Relaxed structures: I4/mmm In(001) on F-43m YPtSb(100)

4 cells of In(001) on 2 of YPtSb(100), with [010] along [001]; the film is strained by −0.7% and −0.7% in the plane and +2.0% along its normal. The learned potential PET-MAD placed the film on the substrate, for up to three pairs of terminations. DFT then relaxed up to 6 Å on each side of the interface, with the rest of the substrate held and the rest of the film rigid, and the same atoms of each slab alone.

The strained slab of I4/mmm In(001) alone (In20), relaxed in r2SCAN+rVV10:
20
Lattice="4.6425 4.6425 0 -4.6425 4.6425 0 0 0 23.04" pbc="T T F"
In 0.023 0.144 6.626
In -2.298 2.465 6.626
In 2.345 2.465 6.626
In 0.023 4.787 6.626
In 0.023 2.466 9.066
In -2.298 4.787 9.066
In 2.345 4.787 9.066
In 0.023 7.109 9.066
In 0.025 0.142 11.52
In -2.296 2.464 11.52
In 2.346 2.464 11.52
In 0.025 4.785 11.52
In 0.024 2.458 13.888
In -2.297 4.779 13.888
In 2.345 4.779 13.888
In 0.024 7.1 13.888
In 0.024 0.141 16.272
In -2.297 2.462 16.272
In 2.346 2.462 16.272
In 0.024 4.783 16.272
